Relaxed surfaces of InAl4Sb5 (Imm2)

Miller indices refer to the conventional cell with roughly a = 4.4 Å, b = 21.9 Å, c = 6.2 Å. A slab's termination, or an adsorbate's site, needn't be the most stable one. Unless it was free, the lattice is the bulk crystal's, which may come from another functional.

A (100) slab (20 Al, 5 In and 25 Sb atoms), relaxed in r2SCAN:
50
Lattice="6.2445 0 0 0 22.0889 0 0 0 23.1812" pbc="T T F"
Sb 1.477 11.044 6.771
Sb 1.686 2.362 6.933
Sb 1.686 19.727 6.933
Sb 1.663 6.661 6.977
Sb 1.663 15.428 6.977
In 0.332 0 7.642
Al 0.361 4.495 7.747
Al 0.343 8.839 7.696
Al 0.343 13.249 7.696
Al 0.361 17.594 7.747
In 2.929 11.044 9.238
Sb 4.358 0 9.339
Al 2.941 2.276 9.307
Al 2.97 6.599 9.324
Al 2.97 15.49 9.324
Al 2.941 19.813 9.307
Sb 4.556 4.426 9.414
Sb 4.574 8.745 9.395
Sb 4.574 13.344 9.395
Sb 4.556 17.663 9.414
In 6.084 0 11.591
Sb 1.495 2.318 11.591
Al 6.137 4.475 11.591
Sb 1.488 6.651 11.591
Al 6.11 8.808 11.591
Sb 1.326 11.044 11.591
Al 6.11 13.28 11.591
Sb 1.488 15.438 11.591
Al 6.137 17.614 11.591
Sb 1.495 19.771 11.591
Sb 4.358 0 13.842
Sb 4.556 4.426 13.768
Sb 4.574 8.745 13.786
Sb 4.574 13.344 13.786
Sb 4.556 17.663 13.768
Al 2.941 2.276 13.874
Al 2.97 6.599 13.857
In 2.929 11.044 13.943
Al 2.97 15.49 13.857
Al 2.941 19.813 13.874
Al 0.361 4.495 15.434
Al 0.361 17.594 15.434
In 0.332 0 15.54
Al 0.343 8.839 15.485
Al 0.343 13.249 15.485
Sb 1.686 2.362 16.248
Sb 1.663 6.661 16.204
Sb 1.663 15.428 16.204
Sb 1.686 19.727 16.248
Sb 1.477 11.044 16.41

A (010) slab (4 Al, 1 In and 5 Sb atoms), relaxed in r2SCAN with the first 2 atoms held:
10
Lattice="4.4206 0 0 0 6.2445 0 0 0 23.2941" pbc="T T F"
Sb 0 1.602 11.471
Al 2.21 3.115 11.533
Sb 0 1.429 6.96
Al 2.21 2.679 7.749
Al 0 0.05 9.264
Sb 2.21 4.756 9.387
Sb 2.21 4.563 13.775
In 0 0.06 13.88
Al 2.21 2.627 15.566
Sb 0 1.412 16.398

A (152) slab (20 Al, 5 In and 25 Sb atoms), relaxed in r2SCAN with the first 10 atoms held:
50
Lattice="10.8241 0 0 3.6149 12.7526 0 0 0 23.375" pbc="T T F"
Sb 8.026 0.065 11.587
In -0.001 0.001 11.699
Al 7.213 2.602 11.722
Al 3.612 5.142 11.725
Sb 11.747 5.087 11.721
Sb 8.14 7.64 11.722
Al 10.829 7.609 11.677
Sb 4.539 10.084 11.67
Al 7.217 10.157 11.667
Sb 4.535 2.635 11.788
Sb 4.351 2.54 6.825
Sb 11.655 12.456 7.007
Sb 11.612 5.008 7.103
Sb 8.015 7.475 7.106
Sb 4.423 10.024 7.108
In 6.994 2.226 7.7
Al 3.338 4.775 7.804
Al 14.16 12.329 7.835
Al 10.543 7.293 7.885
Al 6.948 9.772 7.857
Sb 0.854 1.38 9.379
In 3.675 1.379 9.356
Al 10.844 3.927 9.441
Al 3.633 8.909 9.418
Al 10.863 11.476 9.38
Sb 4.539 6.383 9.528
Al 7.239 6.439 9.463
Sb 11.767 8.947 9.537
Sb 8.179 11.428 9.485
Sb 8.163 3.932 9.596
Sb 8.023 11.555 13.815
Sb 8.182 3.857 13.891
Sb 4.578 6.421 13.897
Sb 11.776 8.864 13.852
Sb 0.953 1.371 13.991
Al 3.638 1.359 13.999
Al 10.872 3.894 13.996
Al 7.28 6.388 13.972
Al 3.634 8.942 13.96
In 10.835 11.54 13.997
Al 3.384 4.72 15.528
Al 10.608 7.216 15.543
Al 6.984 2.225 15.581
In 6.88 9.785 15.65
Al 14.137 12.436 15.592
Sb 4.451 2.431 16.326
Sb 11.691 4.941 16.334
Sb 4.179 10.05 16.348
Sb 8.088 7.346 16.353
Sb 11.661 12.727 16.459

A (110) slab (24 Al, 6 In and 30 Sb atoms), relaxed in r2SCAN:
60
Lattice="6.2445 0 0 0 22.5269 0 0 0 27.3439" pbc="T T F"
Sb 1.869 2.173 7.431
Sb 3.805 12.857 7.871
In 1.101 21.919 7.98
Sb 1.889 6.464 8.211
Sb 4.458 17.681 8.172
Al 0.575 4.14 8.607
Al 3.188 15.364 8.674
Al 2.946 19.87 8.926
Sb 4.634 21.991 9.132
Sb 1.567 11.174 9.181
Al 0.646 8.555 9.259
Al 3.238 1.731 9.665
Al 5.805 12.958 9.779
Sb 4.78 3.869 10.279
Sb 1.089 15.153 10.255
Al 3.231 6.065 10.51
Al 5.847 17.383 10.483
Sb 4.811 8.234 10.981
Sb 1.383 19.348 11.033
In 3.008 10.418 11.534
In 6.153 21.704 11.496
Sb 1.683 1.385 11.908
Sb 4.502 12.703 12.08
Al 0.13 3.503 12.418
Al 2.777 14.768 12.401
Sb 4.444 16.871 12.73
Sb 1.723 5.679 12.755
Al 6.244 7.716 13.229
Al 2.927 18.999 13.168
Sb 4.41 21.211 13.645
Sb 1.288 9.977 13.699
Al 3.121 0.945 14.115
Al 6.049 12.189 14.176
Sb 4.845 2.982 14.589
Sb 1.322 14.317 14.614
Al 3.253 5.158 14.926
Al 5.899 16.419 14.943
Sb 1.379 18.485 15.264
Sb 4.806 7.276 15.436
In 3.03 9.484 15.847
In 6.13 20.769 15.81
Sb 4.505 11.84 16.311
Sb 1.689 0.427 16.363
Al 0.109 2.596 16.834
Al 2.724 13.805 16.861
Sb 1.658 4.792 17.065
Sb 4.212 16.034 17.089
Al 2.683 18.23 17.565
Al 0.116 6.93 17.679
Al 3.768 0.106 18.084
Sb 1.512 9.197 18.212
Sb 4.69 20.014 18.163
Al 6.069 11.318 18.418
Al 3.697 4.521 18.737
Al 0.066 15.824 18.67
Sb 5.011 2.197 19.133
Sb 1.336 13.507 19.172
In 4.223 9.269 19.364
Sb 0.683 18.331 19.473
Sb 4.991 6.488 19.913
